Relaxed structures: P21/c GeS2(001) on I4/mmm Bi2O2Se(112)

1 cell of GeS2(001) on 3 of Bi2O2Se(112), with [100] along [11-1]; the film is strained by +2.2% and −0.2% in the plane and −0.2% along its normal. The learned potential PET-MAD placed the film on the substrate, for up to three pairs of terminations. DFT then relaxed up to 6 Å on each side of the interface, with the rest of the substrate held and the rest of the film rigid, and the same atoms of each slab alone.

The interface (54 Bi, 32 Ge, 54 O, 64 S and 27 Se atoms), relaxed in r2SCAN+rVV10:
231
Lattice="0 6.7008 0 -16.4805 0 0 0 0 57.6" pbc="T T F"
Bi -13.736 0.804 6.978
Bi -8.242 0.804 6.978
Bi -2.749 0.804 6.978
Se -10.995 2.231 7.338
Se -5.501 2.231 7.338
Se -0.007 2.231 7.338
O -15.046 5.794 7.316
O -12.426 5.794 7.315
O -9.552 5.794 7.316
O -6.933 5.794 7.315
O -4.059 5.794 7.316
O -1.439 5.794 7.315
Bi -13.737 4.15 7.95
Bi -8.243 4.15 7.95
Bi -2.75 4.15 7.95
Bi -10.989 6.309 8.901
Bi -5.495 6.309 8.901
Bi -0.002 6.309 8.901
Se -13.735 1.183 9.703
Se -8.241 1.183 9.703
Se -2.748 1.183 9.703
O -15.085 4.517 9.72
O -12.387 4.517 9.718
O -9.591 4.517 9.72
O -6.894 4.517 9.718
O -4.098 4.517 9.72
O -1.4 4.517 9.718
Bi -10.986 2.854 10.404
Bi -5.492 2.854 10.404
Bi 0.001 2.854 10.404
Bi -13.734 5.119 11.5
Bi -8.24 5.119 11.5
Bi -2.747 5.119 11.5
Se -10.987 0.055 12.235
Se -5.494 0.055 12.235
Se 0 0.055 12.235
O -15.107 3.405 12.235
O -12.36 3.405 12.235
O -9.614 3.405 12.235
O -6.867 3.405 12.235
O -4.12 3.405 12.235
O -1.373 3.405 12.235
Bi -13.734 1.692 12.971
Bi -8.24 1.692 12.971
Bi -2.747 1.692 12.971
Bi -10.987 3.993 14.005
Bi -5.494 3.993 14.005
Bi 0 3.993 14.005
O -15.107 2.279 14.741
O -12.36 2.279 14.741
O -9.614 2.279 14.741
O -6.867 2.279 14.741
O -4.12 2.279 14.741
O -1.373 2.279 14.741
Se -13.734 5.63 14.741
Se -8.24 5.63 14.741
Se -2.747 5.63 14.741
Bi -10.987 0.566 15.476
Bi -5.494 0.566 15.476
Bi 0 0.566 15.476
Bi -13.734 2.867 16.51
Bi -8.24 2.867 16.51
Bi -2.747 2.867 16.51
O -15.107 1.153 17.246
O -12.36 1.153 17.246
O -9.614 1.153 17.246
O -6.867 1.153 17.246
O -4.12 1.153 17.246
O -1.373 1.153 17.246
Se -10.987 4.504 17.246
Se -5.494 4.504 17.246
Se 0 4.504 17.246
Bi -13.734 6.141 17.982
Bi -8.24 6.141 17.982
Bi -2.747 6.141 17.982
Bi -10.987 1.741 19.016
Bi -5.494 1.741 19.016
Bi 0 1.741 19.016
O -15.107 0.027 19.751
O -12.36 0.027 19.751
O -9.614 0.027 19.751
O -6.867 0.027 19.751
O -4.12 0.027 19.751
O -1.373 0.027 19.751
Se -13.734 3.378 19.751
Se -8.24 3.378 19.751
Se -2.747 3.378 19.751
Bi -10.987 5.015 20.487
Bi -5.494 5.015 20.487
Bi 0 5.015 20.487
Bi -13.734 0.615 21.521
Bi -8.24 0.615 21.521
Bi -2.747 0.615 21.521
Se -10.987 2.252 22.257
Se -5.494 2.252 22.257
Se 0 2.252 22.257
O -15.107 5.602 22.257
O -12.36 5.602 22.257
O -9.614 5.602 22.257
O -6.867 5.602 22.257
O -4.12 5.602 22.257
O -1.373 5.602 22.257
Bi -13.739 3.933 22.974
Bi -8.245 3.934 22.975
Bi -2.73 3.935 22.977
Bi -16.468 6.164 24.122
Bi -10.992 6.167 24.106
Bi -5.488 6.178 24.081
Se -13.727 1.088 24.788
Se -8.224 1.106 24.802
Se -2.748 1.117 24.818
O -15.075 4.49 24.788
O -12.379 4.486 24.78
O -9.579 4.496 24.774
O -6.883 4.512 24.775
O -4.093 4.513 24.775
O -1.396 4.505 24.771
Bi -10.985 2.723 25.584
Bi -0.018 2.703 25.609
Bi -5.485 2.764 25.579
Bi -8.248 4.891 26.539
Bi -2.73 4.902 26.538
Bi -13.731 4.837 26.55
Se -10.965 0.02 27.112
Se -5.467 0.099 27.208
Se -0.003 0.077 27.177
O -15.049 3.19 27.198
O -12.426 3.182 27.175
O -9.558 3.236 27.186
O -6.922 3.246 27.18
O -1.439 3.245 27.18
O -4.067 3.265 27.188
Bi -13.752 1.48 27.539
Bi -8.216 1.554 27.541
Bi -2.789 1.567 27.575
S -10.687 1.637 29.92
S -10.626 4.876 29.903
S -7.069 5.991 29.898
S -3.423 5.306 30.096
S -1.036 1.941 30.343
S -13.996 3.052 30.284
S -4.621 1.945 30.75
Ge -5.161 6.473 30.94
S -16.452 5.368 31.201
Ge -15.955 3.213 31.345
Ge -10.892 6.583 31.27
Ge -10.277 3.248 31.409
Ge -2.675 1.953 31.859
Ge -2.085 5.329 31.878
Ge -7.737 5.382 31.963
S -12.957 6.612 32.147
Ge -13.343 2.103 32.225
S -8.178 3.201 32.157
S -9.394 6.574 32.904
S -5.804 5.83 32.995
S -11.652 3.196 33.178
S -2.52 0.273 33.297
S -15.261 2.415 33.32
S -2.453 3.638 33.272
S -7.95 1.449 35.554
S -7.949 4.761 35.585
S -11.589 6.094 35.665
S -4.522 2.809 35.839
S -15.189 5.424 35.88
S -0.946 2.06 36.041
S -13.863 2 36.762
Ge -13.452 6.504 36.819
S -2.2 5.366 36.913
Ge -8.347 3.084 36.995
Ge -2.646 3.176 36.994
Ge -7.674 6.461 36.969
Ge -10.89 5.303 37.638
Ge -0.089 5.388 37.622
Ge -15.907 2.024 37.654
S -10.455 3.112 37.718
Ge -5.215 1.979 37.803
S -5.629 6.484 37.86
S -9.195 6.438 38.582
S -6.963 3.05 38.735
S -12.762 5.696 38.794
S -3.352 2.375 38.962
S -16.186 3.718 39.043
S -16.177 0.323 39.062
S -10.64 1.374 41.277
S -10.623 4.679 41.29
S -6.974 6.022 41.372
S -14.063 2.698 41.541
S -3.374 5.345 41.588
S -1.142 1.961 41.742
S -4.696 1.916 42.472
Ge -5.112 6.423 42.53
S -16.371 5.287 42.613
Ge -10.239 3.011 42.712
Ge -15.934 3.097 42.697
Ge -10.915 6.37 42.679
Ge -7.682 5.224 43.34
Ge -1.998 5.309 43.332
Ge -2.654 1.937 43.364
S -8.126 3.032 43.422
Ge -13.373 1.894 43.516
S -12.96 6.399 43.572
S -9.387 6.341 44.284
S -11.632 2.977 44.444
S -5.804 5.593 44.495
S -15.234 2.304 44.672
S -2.389 0.242 44.777
S -2.385 3.636 44.751
S -7.997 1.306 46.985
S -8.014 4.634 47.008
S -11.635 5.944 47.12
S -4.519 2.623 47.269
S -15.217 5.2 47.404
S -0.971 1.835 47.531
S -13.919 1.799 48.26
Ge -13.487 6.311 48.302
Ge -8.374 2.951 48.412
S -2.206 5.16 48.399
Ge -7.725 6.321 48.405
Ge -2.662 2.978 48.453
S -10.47 2.967 49.144
Ge -10.898 5.156 49.084
Ge -15.955 1.812 49.166
Ge -5.253 1.805 49.218
Ge -0.112 5.162 49.152
S -5.673 6.317 49.26
S -9.227 6.306 50.044
S -6.966 2.927 50.133
S -12.759 5.502 50.258
S -3.402 2.171 50.407
S -16.243 0.122 50.575
S -16.215 3.495 50.572

The strained slab of P21/c GeS2(001) alone (32 Ge and 64 S atoms), relaxed in r2SCAN+rVV10:
96
Lattice="0 6.7008 0 -16.4805 0 0 0 0 34.56" pbc="T T F"
S -10.553 1.554 6.87
S -10.58 4.883 6.872
S -6.926 6.206 7.05
S -14.044 2.875 7.175
S -3.368 5.443 7.317
S -1.105 2.077 7.39
S -4.652 2.058 8.194
Ge -5.075 6.571 8.238
Ge -15.909 3.22 8.348
Ge -10.209 3.215 8.294
S -16.338 5.408 8.28
Ge -10.842 6.564 8.28
Ge -2.597 2.055 9.039
Ge -7.663 5.4 9.006
Ge -1.949 5.422 9.028
Ge -13.318 2.064 9.131
S -8.118 3.217 9.061
S -12.884 6.577 9.172
S -9.355 6.545 9.924
S -11.592 3.175 10.037
S -5.807 5.76 10.191
S -15.171 2.431 10.31
S -2.29 3.739 10.436
S -2.311 0.368 10.455
S -7.93 1.431 12.669
S -7.929 4.742 12.7
S -11.569 6.076 12.78
S -4.501 2.791 12.953
S -15.168 5.406 12.994
S -0.926 2.042 13.156
S -13.843 1.982 13.877
Ge -13.431 6.486 13.934
S -2.18 5.348 14.027
Ge -8.326 3.066 14.11
Ge -2.625 3.157 14.108
Ge -7.654 6.442 14.084
Ge -0.069 5.37 14.736
Ge -15.886 2.006 14.768
S -10.434 3.094 14.833
Ge -10.87 5.285 14.753
Ge -5.194 1.961 14.918
S -5.609 6.466 14.974
S -9.174 6.42 15.697
S -6.943 3.032 15.85
S -12.741 5.677 15.908
S -3.331 2.357 16.077
S -16.156 0.305 16.177
S -16.166 3.7 16.158
S -10.619 1.356 18.392
S -10.603 4.661 18.404
S -6.954 6.004 18.487
S -14.042 2.68 18.656
S -3.354 5.327 18.702
S -1.121 1.943 18.857
S -4.676 1.898 19.587
Ge -5.092 6.405 19.644
S -16.35 5.269 19.728
Ge -10.218 2.993 19.827
Ge -15.913 3.079 19.812
Ge -10.894 6.351 19.794
Ge -1.977 5.291 20.447
Ge -2.633 1.918 20.479
S -8.105 3.014 20.537
Ge -7.661 5.206 20.455
Ge -13.353 1.876 20.631
S -12.94 6.381 20.687
S -9.367 6.323 21.398
S -11.611 2.959 21.558
S -5.783 5.575 21.609
S -15.213 2.286 21.786
S -2.368 0.224 21.892
S -2.364 3.618 21.865
S -7.977 1.288 24.099
S -7.993 4.616 24.123
S -11.614 5.926 24.235
S -4.499 2.604 24.384
S -15.196 5.182 24.518
S -0.95 1.817 24.645
S -13.898 1.781 25.375
Ge -13.466 6.293 25.417
Ge -8.353 2.933 25.527
S -2.185 5.141 25.513
Ge -7.704 6.303 25.52
Ge -2.642 2.96 25.567
Ge -10.877 5.138 26.198
Ge -15.934 1.794 26.281
Ge -5.232 1.787 26.332
S -10.449 2.949 26.259
Ge -0.091 5.144 26.267
S -5.652 6.298 26.374
S -6.945 2.909 27.248
S -9.206 6.288 27.159
S -12.739 5.484 27.373
S -3.381 2.153 27.521
S -16.222 0.104 27.69
S -16.195 3.476 27.687
